Relaxed structures from a DFT study of an O vacancy near the interface of orthorhombic Hf0.5Zr0.5O2(100) on amorphous SiO2

They can include metastable forms and reference structures, such as a clean host or a free molecule. Learned potentials proposed many of the starting structures, and made any amorphous part.

A periodic cell (Hf50O347Si74Zr50, charge -1, net moment 1 μB), relaxed in HSE06:
521
Lattice="11.3553 11.343 0 -11.2586 11.343 0 0 0 25.8547" pbc="T T T"
O -1.599 7.981 0.039
O -1.561 19.325 0.018
O -0.083 10.235 0.071
O -0.049 21.594 0.057
O 2.897 5.996 0.165
O -6.345 7.645 0.246
O 4.97 7.645 0.248
O -4.509 12.407 0.184
O 6.802 12.404 0.189
O 2.938 17.339 0.165
O 0.371 6.786 0.321
O -4.029 8.846 0.262
O 7.281 8.849 0.255
O -1.937 13.222 0.285
O 9.372 13.234 0.284
O 0.404 18.126 0.319
O -8.848 10.923 0.381
O 2.469 10.921 0.388
O -6.336 15.491 0.413
O 4.959 15.482 0.409
Zr -2.183 4.129 0.961
Hf 1.11 4.982 0.982
Zr -8.845 13.178 0.969
Zr 2.461 13.174 0.967
Zr -2.135 15.466 0.962
Hf 1.15 16.321 0.971
Hf -7.741 9.301 1.079
Hf 3.574 9.3 1.094
Zr 0.012 8.58 1.235
Zr 0.04 19.934 1.212
Zr 4.655 5.844 1.322
Zr -4.466 10.69 1.295
Zr 6.842 10.682 1.3
Zr 4.704 17.182 1.312
Hf -3.069 7.399 1.415
Hf -0.79 11.939 1.448
Hf 10.513 11.947 1.447
Hf -5.34 14.132 1.377
Hf 5.966 14.127 1.371
Hf -3.027 18.745 1.411
O -2.511 10.749 1.76
O 8.799 10.757 1.751
O -7.012 12.969 1.789
O 4.293 12.964 1.787
O -0.341 15.051 1.849
O -0.392 3.718 1.852
O -4.71 6.21 1.879
O 1.885 8.455 1.911
O -4.667 17.568 1.909
O 1.914 19.802 1.89
O 2.014 3.409 2.444
O -5.984 10.092 2.414
O 5.319 10.088 2.418
O -3.565 14.67 2.438
O 2.066 14.749 2.45
O 7.739 14.678 2.434
O 0.935 1.092 2.462
O 0.986 12.432 2.461
O -2.414 5.617 2.594
O -1.396 7.933 2.579
O -2.361 16.953 2.586
O -1.353 19.274 2.559
O 3.195 5.59 2.663
O -7.149 7.921 2.672
O 4.185 7.898 2.683
O -0.274 10.231 2.704
O 3.25 16.93 2.658
O -0.23 21.575 2.699
O -4.782 12.368 2.753
O 6.525 12.372 2.754
O 0.707 6.158 2.94
O 7.49 8.719 2.945
O 0.759 17.498 2.929
O -3.816 8.701 2.964
O -8.286 10.746 3.026
O 3.022 10.744 3.028
O -5.961 15.413 3.008
O 5.343 15.401 3.002
O -1.508 1.644 3.101
O -1.46 12.972 3.107
Zr 0.259 2.853 3.626
Zr -6.663 11.862 3.625
Zr 4.646 11.857 3.622
Zr 0.301 14.193 3.629
Zr 2.473 18.673 3.625
Zr -4.242 5.127 3.662
Zr 2.459 7.325 3.669
Zr -2.036 9.699 3.739
Zr 9.263 9.697 3.738
Zr -4.179 16.464 3.665
Hf 3.423 4.089 4.035
Hf -0.989 6.303 4.03
Hf -5.65 8.601 3.976
Hf 5.657 8.596 3.999
Hf -10.045 10.884 3.988
Hf 1.265 10.881 3.992
Hf -3.305 13.157 4.033
Hf 8.007 13.173 4.025
Hf 3.479 15.426 4.024
Hf -0.947 17.648 4.024
O -0.96 4.251 4.524
O -5.464 6.545 4.479
O 1.27 8.802 4.515
O -3.195 11.111 4.54
O 8.136 11.141 4.529
O -7.766 13.331 4.453
O 3.567 13.342 4.465
O -0.904 15.594 4.528
O 1.319 20.145 4.504
O 5.913 6.541 4.564
O 0.516 1.285 5.025
O -6.234 10.357 5.034
O 5.087 10.361 5.026
O 0.57 12.626 5.026
O -1.654 19.439 5.038
O 2.765 5.822 5.134
O -1.729 8.1 5.064
O -3.937 14.908 5.059
O 7.356 14.918 5.062
O 2.811 17.163 5.119
O 1.679 3.555 5.236
O -2.825 5.835 5.228
O 1.736 14.895 5.238
O -2.766 17.183 5.218
O -7.345 8.085 5.272
O 3.984 8.089 5.269
O -0.58 10.38 5.278
O -5.05 12.662 5.346
O 6.255 12.656 5.34
O -0.53 21.725 5.277
O 7.05 8.9 5.625
O 0.201 6.539 5.721
O -4.332 8.836 5.67
O -8.825 11.095 5.713
O 2.498 11.099 5.708
O -6.612 15.565 5.715
O 4.746 15.618 5.709
O 0.257 17.883 5.706
O -2.069 13.381 5.754
O 9.237 13.39 5.753
Zr -2.186 4.094 6.306
Zr 0.082 8.633 6.278
Zr -4.457 10.919 6.299
Zr 6.872 10.913 6.284
Zr -8.934 13.148 6.286
Zr 2.363 13.141 6.287
Zr -2.173 15.447 6.305
Zr 4.624 17.693 6.288
Zr 0.124 19.974 6.268
Zr 4.717 6.295 6.367
Hf -3.185 7.441 6.595
Hf -7.656 9.687 6.618
Hf 3.659 9.663 6.602
Hf -0.894 11.982 6.615
Hf 10.424 11.988 6.605
Hf -3.178 18.791 6.592
Hf 1.403 5.147 6.664
Hf 5.911 14.236 6.666
Hf -5.382 14.282 6.684
Hf 1.407 16.481 6.662
O -4.88 6.255 7.115
O 1.914 8.588 7.144
O 1.975 19.915 7.131
O -0.353 4.007 7.174
O -2.629 10.847 7.181
O 8.692 10.88 7.185
O -7.121 13.085 7.182
O 4.187 13.115 7.189
O -0.332 15.357 7.182
O 0.831 1.146 7.591
O -1.413 7.968 7.646
O 5.415 10.236 7.624
O 0.878 12.484 7.583
O -1.364 19.307 7.631
O 3.171 5.653 7.738
O -5.901 10.243 7.653
O 7.677 14.793 7.721
O 3.191 17.012 7.686
O -2.534 5.705 7.847
O -0.272 10.226 7.83
O -3.577 14.743 7.763
O -2.553 17.077 7.823
O -0.212 21.572 7.822
O 1.99 3.401 7.939
O -7.038 7.99 7.874
O 4.232 8.007 7.896
O 2.028 14.747 7.94
O -4.729 12.501 7.985
O 6.571 12.518 7.982
O 0.761 6.286 8.338
O -3.784 8.586 8.328
O 7.549 8.617 8.307
O 0.802 17.631 8.334
O -1.529 1.783 8.418
O -8.234 10.835 8.37
O 3.076 10.847 8.363
O -1.469 13.085 8.432
O 5.295 15.329 8.416
O -6.025 15.217 8.481
Zr 0.179 2.898 8.944
Zr -4.365 5.236 8.912
Zr 2.501 7.435 8.888
Zr -2.079 9.753 8.883
Zr 9.245 9.758 8.871
Zr 0.218 14.232 8.948
Zr -4.359 16.551 8.861
Zr 2.542 18.784 8.875
Zr -6.512 12.009 8.953
Zr 4.792 11.983 8.952
Hf -10.079 10.841 9.145
Hf 1.231 10.827 9.14
Hf -1.093 6.432 9.179
Hf 5.721 8.687 9.233
Hf -1.072 17.775 9.164
Hf -5.604 8.724 9.287
Hf 7.984 13.283 9.349
Hf 3.473 15.388 9.345
Hf 3.41 4.05 9.365
Hf -3.323 13.282 9.359
O 5.662 6.592 9.626
O -5.599 6.627 9.687
O 1.217 8.782 9.665
O 1.273 20.132 9.653
O -0.989 4.371 9.827
O -0.947 15.714 9.813
O -2.997 11.284 9.988
O 8.322 11.298 9.975
O -7.733 13.312 10.006
O 3.599 13.324 9.994
O 0.641 1.232 10.101
O 0.715 12.567 10.09
O -1.704 8.173 10.233
O -6.136 10.487 10.239
O 5.199 10.465 10.201
O 2.785 17.181 10.248
O -1.648 19.519 10.219
O 2.716 5.846 10.28
O -2.89 5.989 10.4
O -0.583 10.395 10.363
O -3.955 15.053 10.436
O 7.354 15.065 10.409
O -2.832 17.335 10.394
O -0.532 21.737 10.36
O 1.604 3.559 10.633
O -7.411 8.216 10.551
O 3.9 8.212 10.565
O -5.062 12.808 10.631
O 6.251 12.806 10.629
O 1.658 14.899 10.623
O -4.29 8.973 10.948
O 7.028 8.96 10.92
O 0.003 6.57 11.015
O 4.715 15.664 11.044
O 0.062 17.918 10.991
O -2.146 2.232 11.143
O -9.038 10.859 11.123
O 2.289 10.857 11.118
O -2.074 13.572 11.131
O -6.609 15.667 11.067
Zr 4.449 6.419 11.447
Zr 0.122 8.683 11.443
Zr 4.507 17.761 11.44
Zr 0.178 20.023 11.434
Zr -2.261 4.295 11.49
Zr -9.087 12.905 11.515
Zr 2.23 12.906 11.504
Zr -2.225 15.644 11.48
Zr -4.573 10.982 11.68
Zr 6.738 10.963 11.66
Hf -1.287 11.767 11.662
Hf 10.021 11.767 11.658
Hf -3.076 7.576 11.83
Hf 1.274 16.625 11.837
Hf -3.018 18.918 11.813
Hf 1.229 5.285 11.857
O 6.384 6.417 12.127
Hf -5.352 14.41 12.1
Hf 5.957 14.402 12.101
O -4.922 6.397 12.152
O 1.803 8.255 12.3
Hf -7.959 9.516 12.307
Hf 3.346 9.501 12.311
O 1.862 19.603 12.29
O -0.447 4.01 12.521
O -0.395 15.352 12.505
O 0.259 1.501 12.601
O -2.862 11.149 12.601
O 8.446 11.132 12.585
O 0.318 12.84 12.588
O 3.002 5.84 12.841
O 3.047 17.178 12.819
O -1.422 8.204 12.884
O -0.352 10.349 12.944
O -1.364 19.544 12.872
O -0.302 21.694 12.939
O -2.529 5.825 12.988
O -7.808 12.353 12.979
O 3.509 12.367 12.971
O -2.483 17.17 12.984
O -6.151 10.415 13.081
O 5.152 10.417 13.06
O -5.189 12.631 13.131
O 6.128 12.627 13.129
O -6.69 7.756 13.178
O 4.617 7.762 13.184
O -3.81 15.176 13.232
O 7.5 15.174 13.227
O 1.885 3.291 13.278
O 1.938 14.633 13.263
Si 0.274 2.884 13.411
Si 0.326 14.226 13.394
Si 6.114 7.271 13.549
O -4.018 8.305 13.529
O 7.294 8.317 13.511
Si -5.2 7.259 13.565
O -6.73 14.776 13.58
O 4.581 14.783 13.566
O 0.797 5.866 13.78
Si -6.479 11.871 13.779
Si 4.833 11.87 13.768
O 0.843 17.209 13.76
Si -0.981 9.299 14.019
Si -0.93 20.64 14.009
Si -3.497 5.177 14.138
Si -3.448 16.523 14.135
O -8.6 9.871 14.177
O 2.707 9.871 14.183
Si 2.271 6.142 14.328
Si 2.318 17.482 14.308
Si 3.161 3.526 14.384
Si 3.21 14.867 14.37
O -4.82 6.043 14.61
O -4.771 17.396 14.592
O 0.295 8.75 14.826
O 0.346 20.09 14.817
O -0.275 2.684 14.868
O -0.222 14.026 14.851
O -2.113 9.611 15.133
O 9.2 9.607 15.128
O 2.888 4.904 15.176
O 2.515 7.457 15.208
Si 1.866 8.948 15.185
O 2.936 16.246 15.158
O 2.567 18.795 15.19
Si 1.917 20.285 15.174
O -6.506 12.027 15.408
O 4.803 12.022 15.398
O -2.621 5.005 15.484
O -8.397 13.718 15.488
O 2.912 13.715 15.473
O -2.579 16.353 15.485
O -10.902 11.648 15.991
O 0.398 11.647 15.987
Si -0.251 1.777 16.2
Si -0.2 13.125 16.187
Si -7.159 13.182 16.369
Si 4.148 13.179 16.358
O -1.799 7.366 16.463
O -6.195 14.492 16.547
O 5.109 14.49 16.534
O -1.745 18.708 16.463
Si -2.101 8.955 16.628
O -1.752 12.944 16.593
O 9.554 12.929 16.608
Si -2.044 20.298 16.624
Si -1.912 5.779 16.727
O 1.774 9.567 16.703
Si -1.862 17.122 16.727
O 1.83 20.9 16.693
O -0.519 5.023 17.063
O -0.468 16.366 17.054
Si 0.597 21.842 17.149
Si 0.536 10.506 17.152
O 0.532 2.647 17.314
O 0.589 13.995 17.298
O 7.537 14.409 17.34
O -3.525 9.156 17.431
O 7.793 9.157 17.429
O -0.867 9.695 17.393
O -3.765 14.406 17.352
O -0.807 21.036 17.389
Si -5.225 14.918 17.765
Si 6.076 14.919 17.754
O -7.587 12.745 17.878
O 3.718 12.743 17.867
Si -2.55 13.51 17.87
Si 8.745 13.511 17.872
Si -0.234 3.821 18.124
O -2.696 5.572 18.109
Si -0.176 15.164 18.114
O 6.127 16.495 18.149
O -2.64 16.913 18.111
O -5.173 16.494 18.159
O -10.449 11.327 18.509
O 0.825 11.345 18.511
O -1.578 3.101 18.711
O -3.132 12.266 18.699
O 8.144 12.28 18.708
O -1.515 14.44 18.708
Si -4.236 8.916 18.897
Si 7.084 8.916 18.896
Si -3.991 5.808 19.004
O 5.591 14.09 19.05
Si -3.932 17.151 19.01
O -5.708 14.086 19.061
O -5.847 9.06 19.194
O 5.473 9.062 19.192
O 0.648 4.332 19.348
O -4.01 7.38 19.29
O 7.309 7.38 19.291
Si -7.016 13.188 19.348
Si 4.285 13.189 19.338
O 0.709 15.68 19.334
O 1.292 6.886 19.695
O 1.333 18.237 19.696
O 7.804 9.949 19.91
O -3.522 9.951 19.912
O 0.59 9.358 20.036
Si 0.319 10.93 19.989
Si -2.801 11.388 20.007
Si 8.507 11.394 20.002
Si 0.374 22.281 19.984
O 10.079 11.227 20.12
O -6.567 11.872 20.142
O 4.736 11.875 20.135
O 0.621 20.707 20.063
O -1.236 11.192 20.161
O -3.862 5.063 20.423
Si 1.162 5.427 20.384
O -8.216 8.708 20.431
O 3.102 8.702 20.423
O -7.967 13.999 20.396
O 3.331 13.998 20.385
O -3.804 16.407 20.43
Si 1.215 16.773 20.376
Si 1.564 8.221 20.571
Si -6.612 8.791 20.623
Si 4.705 8.791 20.618
Si 1.602 19.568 20.579
O 2.629 5.08 20.923
O 2.685 16.429 20.912
O 1.048 11.744 21.157
O -10.26 11.76 21.153
O -6.184 15.693 21.24
O 5.122 15.676 21.243
O -3.279 12.218 21.28
O 8.041 12.203 21.293
Si 3.561 3.893 21.443
O -6.097 7.449 21.37
O 5.219 7.452 21.369
Si 3.604 15.232 21.436
O 0.194 5.528 21.681
O -6.244 9.94 21.706
O 5.068 9.944 21.699
Si -6.576 11.508 21.723
Si 4.731 11.511 21.716
Si 6.629 15.95 21.705
Si -4.678 15.956 21.709
O 0.247 16.86 21.675
O 1.06 7.951 22.089
O 1.103 19.285 22.096
O -4.032 14.595 22.265
O 7.288 14.593 22.255
O -7.997 11.763 22.386
O 3.312 11.763 22.383
Si -4.021 13.001 22.443
Si 7.291 12.999 22.442
O -5.515 12.402 22.546
O 5.793 12.409 22.535
Si -9.569 11.983 22.581
Si 1.739 11.971 22.585
O -4.798 5.763 22.838
Si 0.465 6.633 22.844
O -4.746 17.111 22.843
Si 0.51 17.963 22.842
Si -5.826 7.017 22.911
Si 5.484 7.022 22.911
O 3.345 3.655 23.034
O 3.377 14.995 23.026
O 1.38 2.115 23.17
O 1.421 13.445 23.171
O 4.111 6.679 23.668
O -0.888 6.776 23.704
O -10.072 10.907 23.691
O 1.244 10.893 23.697
O 4.157 18.014 23.668
O -0.848 18.101 23.697
O -5.121 8.211 23.768
O 6.186 8.22 23.766
O -3.178 12.74 23.801
O 8.126 12.741 23.804
O 1.64 6.239 23.858
O 1.683 17.57 23.859
Si 2.53 14.177 24.146
Si 2.489 2.84 24.151
Si 2.852 6.948 24.685
Si 2.895 18.286 24.681
O -7.962 13.075 24.98
O 3.343 13.074 24.977
O 2.697 8.473 25.185
O 2.74 19.813 25.175
Si -1.095 6.448 25.296
Si -5.413 8.672 25.273
Si 5.894 8.677 25.271
Si -10.158 11.09 25.28
Si 1.158 11.076 25.286
Si -3.32 13.244 25.305
Si 7.986 13.246 25.307
Si -1.057 17.785 25.29
O 1.865 3.576 25.508
O 1.906 14.914 25.503
O -0.568 16.144 25.548
O -0.61 4.808 25.552
O -6.082 10.097 25.653
O 5.226 10.1 25.658
O -3.803 14.745 25.66
O 7.499 14.747 25.66
O 0.595 1.211 25.796
O -2.65 5.901 25.835
O 0.645 12.542 25.795
O -2.608 17.24 25.837
